Relaxed structures from a DFT study of a proton bound to O at the 180° domain wall on (100) in polar orthorhombic (Pca21) HfO2

They can include metastable forms and reference structures, such as a clean host or a free molecule. Learned potentials proposed many of the starting structures, and made any amorphous part.

The defect with the wall at one place (HHf64O128, charge +1), relaxed in r2SCAN+rVV10:
193
Lattice="5.0433 5.0175 0 -5.0433 5.0175 0 0.0001 -0.3324 41.897" pbc="T T T"
O -1.272 3.896 0.118
O 3.771 3.896 0.118
O -3.836 6.081 0.501
O 1.207 6.081 0.501
Hf -0.208 2.414 1.147
Hf -0.208 7.431 1.147
Hf -2.689 4.73 1.483
Hf 2.354 4.73 1.484
O -1.026 5.819 2.097
O 4.017 5.819 2.097
O 1.077 3.365 2.498
O 1.077 8.382 2.498
O -1.454 3.391 2.729
O -1.454 8.408 2.729
O -3.478 5.743 3.203
O 1.565 5.743 3.203
Hf -0.202 4.744 3.764
Hf -0.202 9.762 3.764
Hf 2.329 2.381 4.095
Hf 2.329 7.398 4.094
O -0.922 1.391 4.66
O -0.922 6.408 4.66
O 1.067 3.745 5.133
O 1.067 8.763 5.133
O -1.453 3.75 5.339
O 3.59 3.75 5.339
O -3.429 6.405 5.844
O 1.614 6.405 5.844
Hf -0.198 2.379 6.38
Hf -0.198 7.397 6.38
Hf -2.717 4.717 6.71
Hf 2.326 4.717 6.71
O -0.902 5.702 7.258
O 4.141 5.702 7.258
O 1.073 3.344 7.762
O 1.073 8.361 7.762
O -1.45 3.341 7.957
O -1.451 8.358 7.957
O -3.427 5.695 8.467
O 1.617 5.694 8.467
Hf -0.192 4.7 8.992
Hf -0.192 9.718 8.992
Hf 2.325 2.367 9.324
Hf 2.325 7.384 9.324
O -0.913 1.36 9.881
O -0.913 6.378 9.881
O 1.065 3.717 10.381
O 1.065 8.735 10.381
O -1.452 3.716 10.588
O 3.591 3.716 10.588
O -3.44 6.373 11.065
O 1.604 6.372 11.065
Hf -0.195 2.331 11.609
Hf -0.195 7.349 11.609
Hf -2.728 4.696 11.939
Hf 2.316 4.696 11.939
O -0.955 5.692 12.528
O 4.087 5.693 12.528
O 1.071 3.327 12.989
O 1.071 8.345 12.988
O -1.447 3.302 13.222
O -1.447 8.32 13.22
O -3.549 5.744 13.629
O 1.494 5.744 13.63
Hf -0.167 4.655 14.222
Hf -0.166 9.672 14.223
Hf 2.32 2.33 14.554
Hf 2.321 7.347 14.553
O -1.319 5.984 15.234
O 3.723 5.983 15.234
O -3.801 3.79 15.598
O 1.243 3.793 15.602
O -1.258 3.518 15.836
O -1.257 8.534 15.833
O 1.306 1.334 16.221
O 1.31 6.351 16.226
Hf -2.341 4.983 16.834
Hf 2.706 4.982 16.835
Hf 0.143 2.669 17.167
Hf 0.142 7.678 17.167
O -1.503 1.558 17.826
O -1.51 6.577 17.822
O -3.614 4.001 18.21
O 1.431 4.005 18.223
O 3.953 3.986 18.438
O -1.086 3.99 18.45
O 0.933 1.629 18.927
O 0.925 6.639 18.944
Hf 2.708 2.603 19.442
Hf -2.333 2.605 19.451
Hf -4.87 4.984 19.768
Hf 0.177 4.97 19.798
O 3.409 5.949 20.383
O -1.62 5.952 20.382
O -3.614 3.598 20.833
O 1.438 3.589 20.871
O -1.087 8.602 21.022
O -1.085 3.573 21.053
O 0.875 0.902 21.575
O 0.884 5.931 21.631
Hf -2.344 4.933 22.08
Hf 2.709 4.934 22.085
Hf 0.155 7.665 22.337
Hf 0.196 2.61 22.4
O -1.655 1.605 22.977
O -1.654 6.631 22.95
O -3.581 3.9 23.48
O 1.457 3.977 23.529
O 3.984 3.936 23.649
O -1.052 3.955 23.654
O 0.858 1.61 24.192
O 0.792 6.636 24.269
Hf 2.72 2.538 24.706
Hf -2.229 2.592 24.713
Hf -4.85 4.915 25.048
H 0.476 7.195 25.002
Hf 0.2 4.758 25.12
O -1.632 5.84 25.565
O 3.393 5.856 25.563
O -3.59 3.463 26.071
O 1.468 3.453 26.15
O -1.048 3.484 26.268
O -1.046 8.505 26.25
O 0.882 0.804 26.811
O 0.879 5.839 26.787
Hf 2.73 4.848 27.348
Hf -2.33 4.867 27.352
Hf 0.21 2.502 27.73
Hf 0.195 7.539 27.717
O -1.632 1.535 28.183
O -1.64 6.557 28.185
O -3.582 3.887 28.722
O 1.464 3.894 28.736
O -1.063 3.879 28.881
O 3.982 3.879 28.886
O 0.892 1.524 29.428
O 0.883 6.544 29.419
Hf -2.321 2.506 29.973
Hf 2.725 2.511 29.983
Hf -4.847 4.838 30.32
Hf 0.196 4.839 30.314
O -1.639 5.812 30.799
O 3.404 5.811 30.798
O -3.591 3.455 31.339
O 1.452 3.454 31.345
O -1.066 3.463 31.505
O -1.065 8.483 31.508
O 0.888 0.791 32.038
O 0.889 5.81 32.035
Hf -2.329 4.818 32.588
Hf 2.713 4.82 32.59
Hf 0.191 2.485 32.929
Hf 0.191 7.501 32.929
O -1.636 1.502 33.419
O -1.635 6.519 33.419
O -3.593 3.852 33.955
O 1.449 3.853 33.956
O -1.075 3.844 34.13
O 3.968 3.843 34.131
O 0.888 1.49 34.647
O 0.889 6.507 34.646
Hf -2.331 2.473 35.205
Hf 2.712 2.473 35.205
Hf -4.851 4.807 35.536
Hf 0.192 4.807 35.537
O -1.627 5.794 36.048
O 3.416 5.794 36.047
O -3.596 3.432 36.566
O 1.447 3.431 36.567
O -1.073 3.442 36.763
O -1.073 8.46 36.764
O 0.912 0.777 37.24
O 0.912 5.795 37.24
Hf -2.337 4.804 37.819
Hf 2.706 4.804 37.82
Hf 0.194 2.441 38.153
Hf 0.194 7.458 38.152
O -1.577 1.446 38.69
O -1.577 6.464 38.69
O -3.598 3.8 39.174
O 1.445 3.8 39.174
O -1.085 3.822 39.401
O 3.959 3.822 39.401
O 1.017 1.368 39.8
O 1.017 6.386 39.8
Hf -2.364 2.459 40.431
Hf 2.68 2.459 40.431
Hf -4.844 4.774 40.768
Hf 0.2 4.774 40.768
O -1.215 1.108 41.394
O -1.215 6.126 41.395
O 1.267 3.291 41.783
O 1.267 8.309 41.783

The defect with the wall at one place (HHf64O128, charge +1), relaxed in r2SCAN+rVV10:
193
Lattice="5.0433 5.0175 0 -5.0433 5.0175 0 0.0001 -0.3324 41.897" pbc="T T T"
O -1.268 3.873 0.12
O 3.775 3.873 0.12
O -3.831 6.063 0.498
O 1.212 6.063 0.498
Hf -0.185 2.412 1.129
Hf -0.184 7.43 1.129
Hf -2.667 4.736 1.458
Hf 2.376 4.736 1.459
O -1.015 5.835 2.105
O 4.028 5.835 2.105
O 1.092 3.393 2.498
O 1.092 8.41 2.497
O -1.432 3.409 2.73
O -1.432 8.427 2.731
O -3.456 5.776 3.206
O 1.587 5.775 3.206
Hf -0.187 4.786 3.742
Hf -0.186 9.804 3.741
Hf 2.345 2.42 4.074
Hf 2.345 7.438 4.074
O -0.897 1.441 4.664
O -0.898 6.458 4.663
O 1.088 3.799 5.136
O 1.088 8.817 5.133
O -1.438 3.814 5.333
O 3.607 3.812 5.334
O -3.407 6.473 5.858
O 1.636 6.471 5.857
Hf -0.178 2.453 6.358
Hf -0.177 7.471 6.356
Hf -2.697 4.783 6.69
Hf 2.346 4.776 6.689
O -0.878 5.779 7.255
O 4.161 5.779 7.257
O 1.085 3.43 7.776
O 1.085 8.452 7.764
O -1.433 3.422 7.939
O -1.439 8.437 7.952
O -3.385 5.782 8.496
O 1.653 5.774 8.483
Hf -0.177 4.811 8.961
Hf 4.862 4.81 8.969
Hf 2.344 2.471 9.321
Hf 2.345 7.477 9.293
O -0.86 1.495 9.869
O -0.872 6.509 9.869
O 1.083 3.847 10.408
O 1.091 8.856 10.371
O -1.434 3.848 10.533
O 3.607 3.858 10.564
O 1.665 6.539 11.107
O -3.389 6.523 11.158
Hf -0.185 2.492 11.599
Hf -0.175 7.511 11.594
Hf -2.678 4.78 11.858
Hf 2.326 4.818 11.92
O -0.856 0.799 12.485
O -0.857 5.808 12.458
O 1.058 8.54 13.004
O 1.063 3.445 13.052
O -1.463 3.489 13.162
O 3.573 3.471 13.168
O 1.67 5.811 13.713
O -3.307 5.803 13.788
Hf 4.753 4.833 14.229
Hf -0.196 4.885 14.222
H -2.993 5.247 14.524
Hf 2.324 2.668 14.636
Hf 2.329 7.529 14.565
O -0.867 1.57 15.076
O -0.885 6.603 15.078
O -3.974 3.963 15.589
O 1.056 3.972 15.668
O -1.474 3.937 15.767
O 3.572 3.94 15.784
O 1.645 1.585 16.302
O 1.643 6.621 16.328
Hf -0.206 2.576 16.864
Hf -0.189 7.575 16.868
Hf -2.715 4.902 17.234
Hf 2.313 4.921 17.245
O -0.889 0.872 17.7
O -0.88 5.885 17.701
O 1.062 8.554 18.237
O 1.059 3.529 18.252
O -1.458 3.546 18.404
O 3.586 3.546 18.4
O -3.406 5.897 18.933
O 1.629 5.9 18.942
Hf -0.202 4.912 19.5
Hf 4.844 4.917 19.489
Hf -2.717 2.583 19.836
Hf 2.326 2.582 19.831
O -0.887 1.607 20.319
O -0.887 6.624 20.319
O -3.972 3.966 20.852
O 1.071 3.967 20.859
O -1.454 3.954 21.031
O 3.59 3.956 21.028
O 1.625 1.608 21.545
O 1.626 6.627 21.547
Hf -0.19 2.603 22.111
Hf -0.191 7.623 22.108
Hf -2.715 4.936 22.444
Hf 2.329 4.934 22.443
O -0.9 0.913 22.947
O -0.901 5.931 22.946
O 1.07 3.573 23.469
O 1.07 8.592 23.467
O -1.448 3.586 23.665
O 3.595 3.586 23.665
O -3.433 5.946 24.138
O 1.61 5.945 24.138
Hf -0.19 4.965 24.726
Hf 4.853 4.964 24.726
Hf -2.72 2.599 25.057
Hf 2.323 2.6 25.058
O -0.946 1.61 25.595
O -0.946 6.628 25.595
O -3.965 3.976 26.071
O 1.078 3.977 26.071
O -1.441 3.993 26.303
O 3.602 3.993 26.303
O 1.496 1.551 26.698
O 1.497 6.568 26.698
Hf -0.156 2.65 27.341
Hf -0.155 7.667 27.341
Hf -2.716 4.973 27.671
Hf 2.327 4.973 27.671
O -1.318 1.321 28.303
O -1.318 6.339 28.303
O 1.245 3.511 28.681
O 1.245 8.529 28.681
O -1.255 3.781 28.919
O 3.788 3.781 28.919
O -3.736 5.975 29.285
O 1.307 5.975 29.285
Hf -2.337 2.322 29.953
Hf -2.336 7.339 29.953
Hf -4.894 4.647 30.282
Hf 0.15 4.647 30.282
O -1.506 5.741 30.894
O 3.537 5.741 30.894
O 1.431 3.298 31.294
O 1.431 8.316 31.294
O -1.088 3.322 31.533
O -1.088 8.339 31.533
O -4.1 5.688 31.989
O 0.944 5.688 31.989
Hf -2.332 4.692 32.568
Hf 2.711 4.692 32.568
Hf 0.181 2.324 32.897
Hf 0.181 7.342 32.897
O -1.612 1.343 33.461
O -1.612 6.361 33.461
O -3.607 3.707 33.926
O 1.436 3.707 33.926
O -1.082 3.71 34.143
O 3.961 3.71 34.143
O 0.907 1.351 34.633
O 0.907 6.369 34.633
Hf -2.34 2.36 35.186
Hf -2.34 7.378 35.186
Hf -4.861 4.692 35.511
Hf 0.182 4.691 35.511
O -1.613 5.702 36.066
O 3.43 5.702 36.066
O -3.602 3.342 36.556
O 1.441 3.342 36.556
O -1.084 3.345 36.773
O -1.084 8.362 36.773
O 0.912 0.691 37.238
O 0.912 5.709 37.238
Hf -2.338 4.729 37.801
Hf 2.705 4.729 37.801
Hf 0.194 2.36 38.129
Hf 0.194 7.378 38.129
O -1.573 1.364 38.71
O -1.573 6.381 38.71
O -3.604 3.73 39.166
O 1.439 3.73 39.166
O -1.086 3.754 39.405
O 3.957 3.754 39.405
O 1.021 1.311 39.804
O 1.021 6.329 39.804
Hf -2.366 2.404 40.415
Hf 2.678 2.404 40.415
Hf -4.851 4.73 40.744
Hf 0.192 4.73 40.743
O -1.207 1.077 41.414
O -1.207 6.095 41.414
O 1.275 3.272 41.779
O 1.275 8.289 41.779

The defect with the wall at one place (HHf64O128, charge +1), relaxed in r2SCAN+rVV10:
193
Lattice="5.0433 5.0175 0 -5.0433 5.0175 0 0.0001 -0.3324 41.897" pbc="T T T"
O -1.277 3.902 0.117
O 3.767 3.903 0.117
O -3.839 6.086 0.503
O 1.204 6.086 0.503
Hf -0.211 2.42 1.136
Hf -0.211 7.437 1.136
Hf -2.691 4.736 1.472
Hf 2.353 4.736 1.472
O -1.029 5.827 2.099
O 4.014 5.827 2.099
O 1.074 3.372 2.497
O 1.075 8.39 2.497
O -1.456 3.396 2.727
O -1.456 8.414 2.727
O -3.479 5.749 3.206
O 1.564 5.748 3.206
Hf -0.204 4.752 3.752
Hf -0.204 9.77 3.752
Hf 2.326 2.388 4.083
Hf 2.327 7.406 4.083
O -0.926 1.396 4.661
O -0.926 6.413 4.661
O 1.063 3.751 5.133
O 1.063 8.768 5.132
O -1.456 3.758 5.337
O 3.587 3.759 5.337
O -3.432 6.413 5.846
O 1.612 6.413 5.846
Hf -0.202 2.385 6.368
Hf -0.202 7.403 6.368
Hf -2.722 4.722 6.698
Hf 2.322 4.722 6.697
O -0.906 5.709 7.259
O 4.136 5.709 7.259
O 1.068 3.352 7.762
O 1.068 8.369 7.761
O -1.456 3.346 7.955
O -1.455 8.363 7.954
O -3.43 5.7 8.468
O 1.613 5.699 8.47
Hf -0.198 4.709 8.979
Hf -0.198 9.726 8.979
Hf 2.318 2.375 9.312
Hf 2.318 7.391 9.312
O -0.919 1.366 9.881
O -0.921 6.383 9.881
O 1.056 3.723 10.382
O 1.057 8.739 10.378
O -1.459 3.723 10.586
O 3.582 3.727 10.586
O -3.446 6.381 11.065
O 1.598 6.38 11.07
Hf -0.202 2.339 11.595
Hf -0.204 7.355 11.598
Hf -2.734 4.7 11.924
Hf 2.303 4.7 11.929
O -0.958 5.694 12.529
O 4.074 5.704 12.527
O 1.06 3.334 12.993
O 1.062 8.353 12.981
O -1.458 3.305 13.223
O -1.458 8.324 13.211
O -3.553 5.75 13.623
O 1.488 5.748 13.651
Hf -0.179 4.66 14.22
Hf -0.177 9.688 14.195
Hf 2.31 2.333 14.541
Hf 2.32 7.354 14.549
O -1.314 6.003 15.234
O 3.722 5.996 15.241
O -3.815 3.794 15.579
O 1.238 3.795 15.617
O -1.264 3.528 15.839
O -1.269 8.554 15.804
O 1.302 1.329 16.213
O 1.309 6.358 16.285
Hf -2.345 4.987 16.845
Hf 2.711 4.987 16.841
Hf 0.103 7.721 17.097
Hf 0.153 2.671 17.162
O -1.516 1.562 17.828
O -1.51 6.582 17.8
O -3.591 3.955 18.206
O 1.441 4.043 18.258
O -1.057 3.984 18.443
O 3.976 3.963 18.435
O 0.93 1.627 18.915
O 0.857 6.671 19.021
Hf -2.221 2.624 19.486
Hf 2.732 2.566 19.475
H 0.49 7.231 19.73
Hf -4.849 4.97 19.808
Hf 0.203 4.811 19.888
O -1.598 5.899 20.363
O 3.422 5.913 20.363
O -3.588 3.522 20.819
O 1.47 3.501 20.898
O -1.046 3.53 21.042
O -1.042 8.554 21.029
O 0.901 0.862 21.564
O 0.899 5.889 21.552
Hf -2.328 4.909 22.124
Hf 2.737 4.888 22.123
Hf 0.21 2.544 22.497
Hf 0.194 7.579 22.481
O -1.621 1.572 22.962
O -1.632 6.596 22.962
O -3.584 3.924 23.483
O 1.464 3.93 23.501
O -1.063 3.92 23.653
O 3.983 3.919 23.66
O 0.897 1.56 24.193
O 0.887 6.583 24.188
Hf -2.321 2.546 24.742
Hf 2.727 2.551 24.754
Hf -4.848 4.88 25.09
Hf 0.196 4.881 25.084
O -1.638 5.853 25.57
O 3.406 5.852 25.57
O -3.591 3.497 26.107
O 1.452 3.496 26.113
O -1.065 3.503 26.273
O -1.065 8.523 26.277
O 0.887 0.832 26.809
O 0.888 5.85 26.807
Hf -2.329 4.857 27.357
Hf 2.713 4.859 27.36
Hf 0.189 2.527 27.698
Hf 0.19 7.543 27.699
O -1.641 1.547 28.184
O -1.64 6.563 28.184
O -3.593 3.893 28.727
O 1.45 3.894 28.729
O -1.073 3.888 28.893
O 3.97 3.887 28.894
O 0.878 1.534 29.424
O 0.878 6.551 29.424
Hf -2.331 2.513 29.969
Hf 2.712 2.513 29.969
Hf -4.855 4.849 30.308
Hf 0.188 4.848 30.309
O -1.646 5.821 30.803
O 3.397 5.821 30.803
O -3.599 3.466 31.341
O 1.444 3.465 31.341
O -1.075 3.472 31.511
O -1.074 8.489 31.511
O 0.882 0.8 32.039
O 0.882 5.818 32.039
Hf -2.338 4.827 32.58
Hf 2.706 4.827 32.581
Hf 0.184 2.494 32.919
Hf 0.183 7.511 32.919
O -1.64 1.507 33.423
O -1.64 6.525 33.423
O -3.6 3.859 33.955
O 1.443 3.859 33.956
O -1.082 3.852 34.133
O 3.961 3.852 34.133
O 0.883 1.499 34.65
O 0.883 6.516 34.65
Hf -2.337 2.48 35.195
Hf 2.706 2.48 35.195
Hf -4.856 4.815 35.527
Hf 0.187 4.815 35.526
O -1.631 5.803 36.051
O 3.412 5.804 36.051
O -3.601 3.441 36.566
O 1.443 3.441 36.566
O -1.078 3.449 36.765
O -1.078 8.466 36.765
O 0.907 0.783 37.242
O 0.908 5.801 37.242
Hf -2.341 4.813 37.81
Hf 2.702 4.813 37.809
Hf 0.191 2.45 38.141
Hf 0.191 7.467 38.141
O -1.579 1.452 38.694
O -1.579 6.47 38.694
O -3.601 3.805 39.173
O 1.442 3.805 39.173
O -1.088 3.829 39.401
O 3.955 3.83 39.401
O 1.013 1.376 39.803
O 1.013 6.394 39.803
Hf -2.366 2.465 40.42
Hf 2.677 2.465 40.42
Hf -4.846 4.781 40.757
Hf 0.197 4.781 40.757
O -1.219 1.113 41.398
O -1.219 6.131 41.398
O 1.263 3.298 41.782
O 1.263 8.316 41.782

The defect with the wall at one place (HHf64O128, charge +1), relaxed in r2SCAN+rVV10:
193
Lattice="5.0433 5.0175 0 -5.0433 5.0175 0 0.0001 -0.3324 41.897" pbc="T T T"
O -1.276 3.896 0.117
O 3.768 3.896 0.117
O -3.836 6.091 0.486
O 1.207 6.091 0.486
Hf -0.187 2.442 1.14
Hf -0.187 7.46 1.14
Hf -2.67 4.769 1.467
Hf 2.373 4.769 1.467
O -1.015 5.863 2.097
O 4.028 5.863 2.097
O 1.093 3.424 2.493
O 1.093 8.441 2.493
O -1.43 3.443 2.726
O -1.43 8.46 2.726
O -3.457 5.812 3.193
O 1.587 5.811 3.194
Hf -0.184 4.818 3.751
Hf 4.859 4.818 3.751
Hf 2.35 2.452 4.081
Hf 2.35 7.47 4.081
O -0.893 1.476 4.656
O -0.893 6.494 4.656
O 1.097 3.837 5.127
O 1.096 8.855 5.126
O -1.429 3.845 5.329
O 3.614 3.845 5.329
O -3.403 6.506 5.843
O 1.64 6.506 5.843
Hf -0.167 2.492 6.364
Hf -0.167 7.51 6.364
Hf -2.684 4.822 6.696
Hf 2.359 4.822 6.696
O -0.872 5.82 7.249
O 4.171 5.82 7.248
O 1.1 3.471 7.76
O 1.1 8.489 7.759
O -1.418 3.466 7.944
O -1.418 8.484 7.944
O -3.382 5.826 8.468
O 1.663 5.825 8.468
Hf -0.162 4.85 8.974
Hf 4.881 4.851 8.973
Hf 2.359 2.509 9.311
Hf 2.36 7.525 9.309
O -0.858 1.529 9.864
O -0.858 6.547 9.864
O -3.937 3.886 10.376
O 1.107 3.888 10.378
O -1.416 3.892 10.559
O 3.627 3.891 10.562
O -3.384 6.558 11.084
O 1.66 6.559 11.085
Hf -0.155 2.532 11.587
Hf -0.154 7.551 11.586
Hf -2.683 4.86 11.917
Hf 2.363 4.864 11.922
O -0.87 0.854 12.49
O -0.875 5.874 12.489
O 1.104 3.514 12.994
O 1.102 8.533 12.991
O -1.415 3.511 13.187
O 3.634 3.517 13.194
O -3.391 5.874 13.678
O 1.648 5.875 13.683
Hf -0.16 4.905 14.196
Hf 4.891 4.904 14.206
Hf 2.365 2.537 14.531
Hf 2.353 7.56 14.536
O -0.912 1.543 15.142
O -0.898 6.565 15.142
O -3.933 3.909 15.595
O 1.115 3.916 15.597
O -1.407 3.941 15.808
O 3.637 3.935 15.835
O 1.545 1.506 16.229
O 1.559 6.519 16.264
Hf -0.109 2.596 16.796
Hf -0.119 7.598 16.838
Hf -2.679 4.919 17.148
Hf 2.356 4.89 17.149
O -1.231 1.218 17.857
O -1.289 6.28 17.853
O 1.283 3.47 18.209
O 1.299 8.489 18.202
O -1.185 3.73 18.39
O 3.813 3.707 18.443
O -3.719 5.924 18.816
O 1.329 5.938 18.867
Hf -2.205 2.254 19.36
Hf -2.329 7.281 19.465
Hf 0.094 9.678 19.743
Hf 0.158 4.577 19.8
H 0.78 7.27 20.237
O -1.501 5.685 20.436
O 3.537 5.701 20.443
O 1.253 8.002 20.693
O 1.37 3.183 20.825
O -1.185 3.254 21.03
O -1.128 8.29 21.081
O -4.094 5.517 21.511
O 0.878 5.577 21.566
Hf 2.671 4.605 22.123
Hf -2.3 4.67 22.145
Hf 0.145 2.216 22.422
Hf 0.117 7.252 22.522
O -1.646 6.291 23.031
O 3.409 6.27 22.99
O -3.61 3.604 23.403
O 1.414 3.604 23.465
O -1.084 3.624 23.653
O -1.108 8.636 23.698
O 0.874 1.259 24.142
O 0.875 6.286 24.193
Hf -2.36 2.29 24.735
Hf -2.387 7.316 24.779
Hf 0.146 4.61 25.086
Hf 0.139 9.647 25.08
O -1.667 5.604 25.575
O 3.375 5.611 25.582
O 1.397 3.26 26.114
O 1.403 8.285 26.079
O -1.12 3.259 26.279
O -1.123 8.286 26.297
O -4.195 5.632 26.791
O 0.843 5.62 26.805
Hf -2.372 4.64 27.356
Hf 2.672 4.647 27.37
Hf 0.145 2.302 27.707
Hf 0.145 7.316 27.696
O -1.684 6.347 28.188
O 3.363 6.35 28.193
O -3.641 3.684 28.714
O 1.404 3.687 28.728
O -1.114 3.683 28.896
O 3.93 3.681 28.902
O 0.847 1.332 29.422
O 0.845 6.353 29.424
Hf -2.376 2.332 29.975
Hf -2.373 7.348 29.975
Hf -4.898 4.66 30.312
Hf 0.146 4.662 30.313
O -1.678 5.647 30.804
O 3.366 5.649 30.804
O 1.409 3.298 31.343
O 1.408 8.318 31.341
O -1.116 3.305 31.515
O -1.115 8.322 31.517
O 0.843 0.642 32.037
O 0.844 5.66 32.037
Hf -2.369 4.683 32.585
Hf 2.674 4.683 32.586
Hf 0.153 2.343 32.923
Hf 0.153 7.36 32.923
O -1.674 6.386 33.425
O 3.369 6.386 33.425
O -3.634 3.727 33.954
O 1.41 3.728 33.955
O -1.109 3.722 34.135
O 3.934 3.721 34.136
O 0.861 1.374 34.649
O 0.861 6.391 34.649
Hf -2.368 2.371 35.199
Hf -2.368 7.388 35.2
Hf -4.885 4.7 35.531
Hf 0.158 4.7 35.531
O -1.65 5.704 36.051
O 3.393 5.704 36.051
O -3.623 3.347 36.567
O 1.421 3.347 36.568
O -1.105 3.355 36.768
O -1.105 8.372 36.769
O 0.883 0.698 37.24
O 0.883 5.716 37.24
Hf -2.359 4.74 37.814
Hf 2.685 4.74 37.814
Hf 0.175 2.374 38.145
Hf 0.175 7.392 38.145
O -1.596 1.381 38.702
O -1.596 6.399 38.702
O -3.622 3.75 39.169
O 1.422 3.75 39.17
O -1.101 3.769 39.403
O 3.942 3.769 39.403
O 1.006 1.33 39.798
O 1.006 6.348 39.799
Hf -2.382 2.423 40.428
Hf 2.661 2.423 40.428
Hf -4.865 4.75 40.756
Hf 0.178 4.75 40.756
O -1.216 1.101 41.41
O -1.216 6.119 41.41
O 1.267 3.296 41.778
O 1.267 8.314 41.778

The defect with the wall at one place (HHf64O128, charge +1), relaxed in r2SCAN+rVV10:
193
Lattice="5.0433 5.0175 0 -5.0433 5.0175 0 0.0001 -0.3324 41.897" pbc="T T T"
O -1.264 3.898 0.117
O 3.779 3.898 0.117
O -3.825 6.08 0.506
O 1.218 6.08 0.506
Hf -0.2 2.41 1.135
Hf -0.2 7.428 1.135
Hf -2.679 4.724 1.473
Hf 2.364 4.724 1.473
O -1.014 5.812 2.1
O 4.029 5.812 2.1
O 1.089 3.355 2.499
O 1.089 8.372 2.498
O -1.443 3.38 2.724
O -1.443 8.398 2.724
O -3.464 5.729 3.209
O 1.58 5.729 3.209
Hf -0.188 4.731 3.751
Hf -0.189 9.749 3.751
Hf 2.344 2.369 4.082
Hf 2.344 7.386 4.082
O -0.907 1.376 4.659
O -0.907 6.393 4.659
O 1.08 3.727 5.135
O 1.08 8.744 5.134
O -1.438 3.736 5.332
O 3.605 3.735 5.333
O -3.408 6.389 5.849
O 1.636 6.389 5.849
Hf -0.183 2.357 6.366
Hf -0.183 7.374 6.366
Hf -2.702 4.693 6.696
Hf 2.341 4.693 6.697
O -0.877 5.672 7.252
O 4.166 5.672 7.252
O 1.089 3.316 7.765
O 1.089 8.334 7.763
O -1.437 3.308 7.943
O -1.437 8.327 7.944
O -3.398 5.659 8.477
O 1.645 5.659 8.477
Hf -0.176 4.67 8.973
Hf -0.175 9.688 8.972
Hf 2.345 2.338 9.31
Hf 2.346 7.356 9.311
O -0.877 1.341 9.863
O -0.878 6.359 9.861
O 1.082 3.687 10.389
O 1.083 8.705 10.383
O -1.435 3.695 10.558
O 3.61 3.693 10.561
O -3.39 6.355 11.096
O 1.654 6.351 11.095
Hf -0.179 2.306 11.585
Hf -0.177 7.324 11.583
Hf -2.703 4.648 11.923
Hf 2.34 4.64 11.921
O -0.869 5.625 12.48
O 4.169 5.626 12.485
O 1.086 3.261 13.01
O 1.086 8.287 12.99
O -1.435 3.262 13.168
O -1.44 8.278 13.185
O -3.393 5.611 13.72
O 1.641 5.601 13.704
Hf -0.175 4.624 14.191
Hf -0.177 9.64 14.201
Hf 2.343 7.297 14.512
Hf 2.342 2.297 14.551
O -0.886 1.283 15.111
O -0.897 6.299 15.106
O 1.077 3.646 15.643
O 1.085 8.642 15.585
O -1.433 3.632 15.776
O 3.611 3.641 15.827
O -3.431 6.295 16.339
O 1.648 6.307 16.296
Hf -0.192 2.26 16.827
Hf -0.171 7.258 16.832
Hf -2.696 4.576 17.072
Hf 2.32 4.617 17.166
O -0.926 5.592 17.717
O 4.14 5.614 17.775
O 1.069 8.309 18.201
O 1.073 3.21 18.277
O -1.459 3.244 18.432
O -1.455 8.233 18.449
O 1.506 5.673 18.845
O -3.461 5.638 18.906
Hf -0.172 4.595 19.457
Hf -0.244 9.556 19.469
H -2.937 5.129 19.552
Hf 2.322 7.281 19.808
Hf 2.318 2.404 19.891
O -1.389 5.904 20.405
O 3.721 5.919 20.459
O -3.797 3.792 20.794
O 1.229 3.819 20.878
O -1.261 3.473 21.066
O -1.274 8.484 21.061
O 1.322 1.328 21.44
O 1.309 6.343 21.437
Hf -2.315 4.953 22.139
Hf 2.705 4.975 22.142
Hf 0.153 2.637 22.461
Hf 0.173 7.655 22.469
O -1.508 1.552 23.049
O -1.487 6.562 23.03
O -3.6 3.985 23.45
O 1.441 3.985 23.47
O -1.078 3.964 23.684
O 3.966 3.965 23.672
O 0.951 1.588 24.142
O 0.95 6.61 24.141
Hf 2.724 2.588 24.742
Hf -2.317 2.588 24.752
Hf 0.193 4.949 25.081
Hf -4.854 4.954 25.077
O -1.615 5.92 25.599
O 3.429 5.919 25.604
O -3.597 3.561 26.086
O 1.449 3.555 26.092
O -1.066 3.56 26.287
O -1.067 8.576 26.282
O 0.903 0.896 26.793
O 0.907 5.916 26.791
Hf -2.33 4.905 27.36
Hf 2.715 4.901 27.362
Hf 0.186 2.574 27.697
Hf 0.185 7.592 27.694
O -1.63 1.583 28.195
O -1.631 6.602 28.194
O -3.597 3.931 28.72
O 1.447 3.932 28.723
O -1.077 3.928 28.901
O 3.967 3.927 28.9
O 0.884 1.568 29.419
O 0.882 6.586 29.418
Hf -2.331 2.546 29.97
Hf 2.713 2.546 29.971
Hf -4.854 4.887 30.308
Hf 0.189 4.887 30.308
O -1.642 5.858 30.808
O 3.401 5.857 30.808
O -3.599 3.5 31.339
O 1.444 3.5 31.339
O -1.073 3.504 31.515
O -1.073 8.522 31.515
O 0.888 0.833 32.039
O 0.888 5.851 32.039
Hf -2.336 4.855 32.582
Hf 2.708 4.855 32.582
Hf 0.186 2.523 32.92
Hf 0.186 7.54 32.92
O -1.633 1.532 33.426
O -1.633 6.549 33.426
O -3.595 3.882 33.956
O 1.448 3.882 33.956
O -1.079 3.876 34.137
O 3.965 3.876 34.137
O 0.888 1.52 34.65
O 0.888 6.538 34.65
Hf -2.331 2.498 35.197
Hf 2.712 2.498 35.197
Hf -4.849 4.835 35.528
Hf 0.194 4.835 35.528
O -1.624 5.821 36.054
O 3.419 5.821 36.054
O -3.594 3.457 36.568
O 1.449 3.457 36.568
O -1.069 3.464 36.767
O -1.069 8.482 36.767
O 0.917 0.798 37.244
O 0.918 5.815 37.244
Hf -2.333 4.824 37.811
Hf 2.71 4.824 37.811
Hf 0.199 2.461 38.143
Hf 0.199 7.479 38.142
O -1.568 1.461 38.695
O -1.568 6.479 38.695
O -3.589 3.81 39.176
O 1.454 3.81 39.176
O -1.078 3.837 39.403
O 3.965 3.837 39.403
O 1.024 1.379 39.804
O 1.024 6.397 39.804
Hf -2.353 2.466 40.421
Hf 2.69 2.466 40.421
Hf -4.832 4.781 40.758
Hf 0.211 4.781 40.758
O -1.208 1.11 41.397
O -1.208 6.127 41.397
O 1.274 3.293 41.784
O 1.274 8.311 41.784
